Relaxed surfaces of Rb4Y2HfCdO8 (P312)

Miller indices refer to the conventional cell with roughly a = 5.9 Å, c = 25.7 Å. A slab's termination, or an adsorbate's site, needn't be the most stable one. Unless it was free, the lattice is the bulk crystal's, which may come from another functional.

A (0001) slab (6 Cd, 6 Hf, 48 O, 24 Rb and 12 Y atoms), relaxed in r2SCAN+rVV10:
96
Lattice="5.8948 0 0 0 10.2101 0 0 0 41.6612" pbc="T T F"
O 4.356 6.7 6.38
Y 2.814 8.01 6.459
O 3.493 9.918 6.874
Y 4.28 1.485 7.707
Y 3.656 5.342 7.975
O 3.185 3.217 8.094
O 2.241 7.034 8.194
Rb 5.688 8.207 8.645
O 5.16 0.899 9.403
O 4.819 5.604 9.611
Rb 1.039 5.314 11.115
Rb 0.998 1.712 11.223
Rb 4.057 3.44 11.154
Rb 3.766 7.108 11.429
Rb 3.777 10.169 11.432
O 4.941 1.594 13.248
O 2.129 3.588 13.213
O 4.74 5.263 13.242
O 1.797 0.175 13.307
O 1.978 6.679 13.311
O 5.017 8.709 13.32
Hf 0.011 0.076 14.401
Y 2.948 1.793 14.436
Cd 0.009 3.489 14.399
Hf 2.946 5.174 14.402
Y 0.007 6.891 14.385
Cd 2.929 8.591 14.479
O 3.793 3.592 15.545
O 1.143 5.223 15.543
O 3.904 6.694 15.548
O 4.098 0.165 15.563
O 0.952 1.625 15.554
O 0.849 8.698 15.557
Rb 1.946 0.065 17.632
Rb 4.944 1.784 17.624
Rb 1.958 3.506 17.628
Rb 4.904 5.158 17.611
Rb 1.987 6.876 17.619
Rb 4.898 8.61 17.618
O 0.958 1.958 19.695
O 4.097 3.416 19.695
O 0.842 5.071 19.692
O 3.903 7.063 19.688
O 1.149 8.52 19.687
O 3.789 10.179 19.691
Cd 5.894 0.079 20.832
Y 2.949 1.781 20.835
Hf 0 3.482 20.833
Cd 2.948 5.184 20.829
Y 5.894 6.886 20.826
Hf 2.947 8.587 20.828
O 4.939 1.958 21.973
O 1.798 3.415 21.974
O 5.054 5.074 21.97
O 1.989 7.063 21.966
O 4.746 8.521 21.967
O 2.105 10.176 21.97
Rb 0.96 1.771 24.043
Rb 3.944 3.505 24.043
Rb 1.001 5.17 24.029
Rb 3.898 6.889 24.037
Rb 0.989 8.611 24.033
Rb 3.938 0.053 24.05
O 1.804 0.118 26.118
O 4.938 1.589 26.113
O 2.098 3.593 26.104
O 4.744 5.27 26.098
O 1.996 6.73 26.107
O 5.049 8.697 26.116
Cd 0.018 3.486 27.182
Y 0 6.898 27.225
Hf 0.001 0.069 27.259
Y 2.941 1.786 27.277
Hf 2.937 5.181 27.26
Cd 2.939 8.594 27.262
O 3.825 3.604 28.341
O 4.103 0.158 28.419
O 0.97 1.574 28.35
O 1.15 5.28 28.354
O 3.902 6.699 28.413
O 0.818 8.693 28.448
Rb 5.076 2.003 30.232
Rb 5.065 5.064 30.229
Rb 1.95 6.817 30.438
Rb 1.908 0.209 30.547
Rb 4.785 8.545 30.507
O 4.023 0.498 32.05
O 3.682 6.004 32.258
Rb 3.155 3.102 33.016
O 0.707 1.929 33.467
O 5.657 8.322 33.567
Y 5.186 0.237 33.686
Y 4.562 6.59 33.954
O 5.349 4.813 34.787
Y 0.134 2.905 35.202
O 4.486 1.595 35.281

A (0001) slab (12 Cd, 12 Hf, 96 O, 48 Rb and 24 Y atoms), relaxed in r2SCAN+rVV10 with the first 102 atoms held:
192
Lattice="5.8948 0 0 0 10.2101 0 0 0 67.4223" pbc="T T F"
Rb 4.924 1.732 20.778
Rb 1.933 3.398 20.778
Rb 4.933 5.08 20.778
Rb 1.977 6.837 20.778
Rb 4.88 8.503 20.778
Rb 1.985 10.185 20.778
O 3.931 0.001 22.871
O 0.982 1.7 22.871
O 3.929 3.404 22.871
O 0.984 5.106 22.871
O 3.93 6.805 22.871
O 0.981 8.509 22.871
Y 0 0 24.039
Y 2.947 1.702 24.039
Y 0 3.403 24.039
Y 2.947 5.105 24.039
Y 0 6.807 24.039
Y 2.947 8.508 24.039
O 1.964 0.001 25.207
O 4.912 1.7 25.207
O 1.966 3.404 25.207
O 4.911 5.106 25.207
O 1.965 6.805 25.207
O 4.913 8.509 25.207
Rb 0.971 1.732 27.3
Rb 3.962 3.398 27.3
Rb 0.962 5.08 27.3
Rb 3.918 6.837 27.3
Rb 1.015 8.503 27.3
Rb 3.909 10.185 27.3
O 1.797 0.07 29.363
O 4.936 1.521 29.363
O 2.109 3.514 29.363
O 4.744 5.175 29.363
O 1.989 6.626 29.363
O 5.057 8.619 29.363
Hf 0 0 30.498
Y 2.947 1.702 30.506
Cd 0 3.403 30.508
Hf 2.947 5.105 30.498
Y 0 6.807 30.506
Cd 2.947 8.508 30.508
O 4.096 0.065 31.642
O 0.956 1.526 31.642
O 3.791 3.514 31.642
O 1.148 5.17 31.642
O 3.903 6.631 31.642
O 0.843 8.619 31.642
Rb 4.939 1.701 33.711
Rb 1.952 3.426 33.711
Rb 4.899 5.083 33.711
Rb 1.991 6.806 33.711
Rb 4.9 8.531 33.711
Rb 1.951 10.188 33.711
O 0.957 1.879 35.78
O 4.096 3.337 35.78
O 0.842 4.994 35.78
O 3.904 6.984 35.78
O 1.149 8.442 35.78
O 3.789 10.099 35.78
Cd 0 0 36.919
Y 2.947 1.702 36.919
Hf 0 3.403 36.919
Cd 2.947 5.105 36.919
Y 0 6.807 36.919
Hf 2.947 8.508 36.919
O 4.938 1.879 38.059
O 1.798 3.337 38.059
O 5.053 4.994 38.059
O 1.991 6.984 38.059
O 4.746 8.442 38.059
O 2.106 10.099 38.059
Rb 0.956 1.701 40.128
Rb 3.942 3.426 40.128
Rb 0.996 5.083 40.128
Rb 3.904 6.806 40.128
Rb 0.995 8.531 40.128
Rb 3.944 10.188 40.128
O 1.799 0.065 42.197
O 4.939 1.526 42.197
O 2.104 3.514 42.197
O 4.747 5.17 42.197
O 1.992 6.631 42.197
O 5.051 8.619 42.197
Hf 0 0 43.341
Y 2.947 1.702 43.333
Cd 0 3.403 43.331
Hf 2.947 5.105 43.341
Y 0 6.807 43.333
Cd 2.947 8.508 43.331
O 4.098 0.07 44.476
O 0.959 1.521 44.476
O 3.785 3.514 44.476
O 1.151 5.175 44.476
O 3.906 6.626 44.476
O 0.838 8.619 44.476
Rb 4.924 1.732 46.539
Rb 1.933 3.398 46.539
Rb 4.933 5.08 46.539
Rb 1.977 6.837 46.539
Rb 4.88 8.503 46.539
Rb 1.985 10.185 46.539
Rb 4.693 4.986 8.231
Rb 1.916 6.967 8.211
Rb 5.276 0.991 8.259
O 4.206 3.197 9.918
O 0.78 5.046 9.945
O 3.841 6.914 10.017
O 0.964 1.841 10.078
O 1.14 8.441 10.079
O 3.836 10.058 10.09
Y 2.958 1.694 11.056
Hf 0.023 3.372 11.118
Cd 2.91 5.117 11.231
Y 5.862 6.815 11.179
Hf 2.939 8.532 11.164
Cd 0.02 10.178 11.267
O 1.844 3.373 12.248
O 4.954 1.896 12.299
O 5.036 4.968 12.263
O 1.961 6.971 12.323
O 4.726 8.407 12.329
O 2.115 10.1 12.315
Rb 3.94 3.423 14.343
Rb 0.981 1.717 14.351
Rb 0.974 5.077 14.366
Rb 3.889 6.803 14.386
Rb 0.999 8.527 14.391
Rb 3.949 10.199 14.365
O 1.799 0.069 16.434
O 4.943 1.529 16.434
O 2.104 3.516 16.432
O 4.746 5.17 16.438
O 1.985 6.629 16.438
O 5.047 8.62 16.441
Hf 0.001 0.004 17.579
Y 2.948 1.704 17.569
Cd 5.894 3.404 17.567
Hf 2.945 5.103 17.579
Y 5.892 6.807 17.576
Cd 2.947 8.51 17.575
O 4.099 0.074 18.714
O 0.96 1.522 18.715
O 3.783 3.515 18.715
O 1.149 5.173 18.716
O 3.903 6.627 18.716
O 0.839 8.621 18.715
O 3.933 0.002 48.633
O 0.983 1.701 48.633
O 3.93 3.404 48.632
O 0.984 5.106 48.632
O 3.93 6.807 48.631
O 0.982 8.512 48.633
Y 0.001 0.002 49.802
Y 2.948 1.703 49.801
Y 0.001 3.404 49.802
Y 2.948 5.106 49.798
Y 0.001 6.808 49.799
Y 2.948 8.51 49.8
O 1.966 0.003 50.971
O 4.914 1.701 50.972
O 1.967 3.404 50.968
O 4.911 5.108 50.964
O 1.966 6.807 50.964
O 4.913 8.513 50.969
Rb 3.926 6.837 53.049
Rb 0.966 1.728 53.083
Rb 3.961 3.401 53.058
Rb 0.967 5.073 53.058
Rb 1.012 8.511 53.057
Rb 3.909 10.2 53.065
O 2.108 3.492 55.105
O 4.748 5.162 55.103
O 1.978 6.65 55.083
O 5.073 8.648 55.12
O 1.778 0.059 55.167
O 4.931 1.531 55.18
Cd 2.928 8.489 56.182
Y 2.945 1.728 56.289
Cd 5.85 3.407 56.29
Hf 2.96 5.112 56.262
Y 0.021 6.778 56.254
Hf 5.86 10.208 56.297
O 1.131 5.153 57.312
O 3.888 6.67 57.308
O 3.701 3.538 57.408
O 4.053 10.207 57.446
O 0.983 1.511 57.46
O 0.768 8.625 57.461
Rb 1.694 3.592 59.203
Rb 4.749 8.123 59.185
Rb 2.013 10.117 59.19

A (0001) slab (12 Cd, 12 Hf, 96 O, 48 Rb and 24 Y atoms), relaxed in r2SCAN+rVV10 with the first 102 atoms held:
192
Lattice="5.8948 0 0 0 10.2101 0 0 0 67.4223" pbc="T T F"
Rb 0.956 1.701 20.778
Rb 3.942 3.426 20.778
Rb 0.996 5.083 20.778
Rb 3.904 6.806 20.778
Rb 0.995 8.531 20.778
Rb 3.944 10.188 20.778
O 1.799 0.065 22.847
O 4.939 1.526 22.847
O 2.104 3.514 22.847
O 4.747 5.17 22.847
O 1.992 6.631 22.847
O 5.051 8.619 22.847
Hf 0 0 23.991
Y 2.947 1.702 23.984
Cd 0 3.403 23.981
Hf 2.947 5.105 23.991
Y 0 6.807 23.984
Cd 2.947 8.508 23.981
O 4.098 0.07 25.126
O 0.959 1.521 25.126
O 3.785 3.514 25.126
O 1.151 5.175 25.126
O 3.906 6.626 25.126
O 0.838 8.619 25.126
Rb 4.924 1.732 27.189
Rb 1.933 3.398 27.189
Rb 4.933 5.08 27.189
Rb 1.977 6.837 27.189
Rb 4.88 8.503 27.189
Rb 1.985 10.185 27.189
O 3.931 0.001 29.282
O 0.982 1.7 29.282
O 3.929 3.404 29.282
O 0.984 5.106 29.282
O 3.93 6.805 29.282
O 0.981 8.509 29.282
Y 0 0 30.45
Y 2.947 1.702 30.45
Y 0 3.403 30.45
Y 2.947 5.105 30.45
Y 0 6.807 30.45
Y 2.947 8.508 30.45
O 1.964 0.001 31.618
O 4.912 1.7 31.618
O 1.966 3.404 31.618
O 4.911 5.106 31.618
O 1.965 6.805 31.618
O 4.913 8.509 31.618
Rb 0.971 1.732 33.711
Rb 3.962 3.398 33.711
Rb 0.962 5.08 33.711
Rb 3.918 6.837 33.711
Rb 1.015 8.503 33.711
Rb 3.909 10.185 33.711
O 1.797 0.07 35.774
O 4.936 1.521 35.774
O 2.109 3.514 35.774
O 4.744 5.175 35.774
O 1.989 6.626 35.774
O 5.057 8.619 35.774
Hf 0 0 36.909
Y 2.947 1.702 36.917
Cd 0 3.403 36.919
Hf 2.947 5.105 36.909
Y 0 6.807 36.917
Cd 2.947 8.508 36.919
O 4.096 0.065 38.053
O 0.956 1.526 38.053
O 3.791 3.514 38.053
O 1.148 5.17 38.053
O 3.903 6.631 38.053
O 0.843 8.619 38.053
Rb 4.939 1.701 40.122
Rb 1.952 3.426 40.122
Rb 4.899 5.083 40.122
Rb 1.991 6.806 40.122
Rb 4.9 8.531 40.122
Rb 1.951 10.188 40.122
O 0.957 1.879 42.192
O 4.096 3.337 42.192
O 0.842 4.994 42.192
O 3.904 6.984 42.192
O 1.149 8.442 42.192
O 3.789 10.099 42.192
Cd 0 0 43.331
Y 2.947 1.702 43.331
Hf 0 3.403 43.331
Cd 2.947 5.105 43.331
Y 0 6.807 43.331
Hf 2.947 8.508 43.331
O 4.938 1.879 44.47
O 1.798 3.337 44.47
O 5.053 4.994 44.47
O 1.991 6.984 44.47
O 4.746 8.442 44.47
O 2.106 10.099 44.47
Rb 0.956 1.701 46.539
Rb 3.942 3.426 46.539
Rb 0.996 5.083 46.539
Rb 3.904 6.806 46.539
Rb 0.995 8.531 46.539
Rb 3.944 10.188 46.539
Rb 4.097 3.011 8.23
Rb 0.936 5.005 8.227
Rb 1.271 8.689 8.215
O 2.188 3.516 9.955
O 4.795 5.1 9.969
O 1.97 6.61 9.955
O 5.15 8.64 10.007
O 1.822 0.047 10.104
O 4.959 1.561 10.108
Hf 5.888 0.004 11.147
Hf 2.989 5.101 11.114
Y 0.009 6.83 11.129
Cd 2.997 8.51 11.135
Y 2.932 1.671 11.167
Cd 0.024 3.382 11.24
O 1.175 5.159 12.248
O 3.916 6.636 12.235
O 4.099 0.05 12.312
O 0.974 1.546 12.334
O 3.779 3.54 12.296
O 0.851 8.593 12.31
Rb 1.999 6.804 14.336
Rb 4.935 1.698 14.373
Rb 1.959 3.432 14.365
Rb 4.902 5.095 14.358
Rb 4.906 8.532 14.364
Rb 1.953 10.18 14.363
O 0.957 1.879 16.433
O 4.097 3.34 16.43
O 0.84 4.994 16.427
O 3.905 6.982 16.427
O 1.153 8.436 16.428
O 3.793 10.099 16.434
Cd 0.001 -0.001 17.571
Y 2.948 1.702 17.57
Hf 0.001 3.404 17.57
Cd 2.948 5.106 17.568
Y 0.002 6.806 17.568
Hf 2.948 8.506 17.567
O 4.938 1.881 18.709
O 1.799 3.338 18.709
O 5.055 4.995 18.709
O 1.992 6.983 18.708
O 4.747 8.44 18.708
O 2.105 10.098 18.707
O 1.799 0.064 48.609
O 4.94 1.526 48.609
O 2.102 3.515 48.609
O 4.746 5.171 48.609
O 1.99 6.631 48.608
O 5.053 8.619 48.609
Y 2.948 1.702 49.742
Cd 5.894 3.404 49.741
Y 5.894 6.807 49.746
Cd 2.948 8.508 49.745
Hf 2.947 5.107 49.753
Hf 0 10.208 49.753
O 4.098 0.069 50.887
O 0.961 1.519 50.888
O 3.784 3.515 50.887
O 1.15 5.176 50.888
O 3.903 6.629 50.887
O 0.838 8.619 50.89
Rb 4.93 1.728 52.943
Rb 1.92 3.397 52.934
Rb 1.991 10.178 52.945
Rb 4.929 5.093 52.956
Rb 1.969 6.839 52.959
Rb 4.89 8.501 52.971
O 0.972 1.677 55.041
O 3.931 3.395 55.009
O 0.96 5.117 55.041
O 3.942 6.825 55.047
O 0.973 8.515 55.08
O 3.951 10.206 55.052
Y 2.955 1.715 56.17
Y 5.872 3.43 56.206
Y 2.929 5.092 56.188
Y 2.941 8.496 56.206
Y 0.018 10.2 56.228
Y 0.016 6.805 56.292
O 1.947 3.381 57.293
O 4.883 5.106 57.33
O 2.018 6.8 57.34
O 1.988 0.076 57.425
O 4.928 1.667 57.412
O 4.853 8.501 57.438
Rb 0.966 2.083 59.208
Rb 3.82 6.482 59.228
Rb 3.914 10.165 59.204
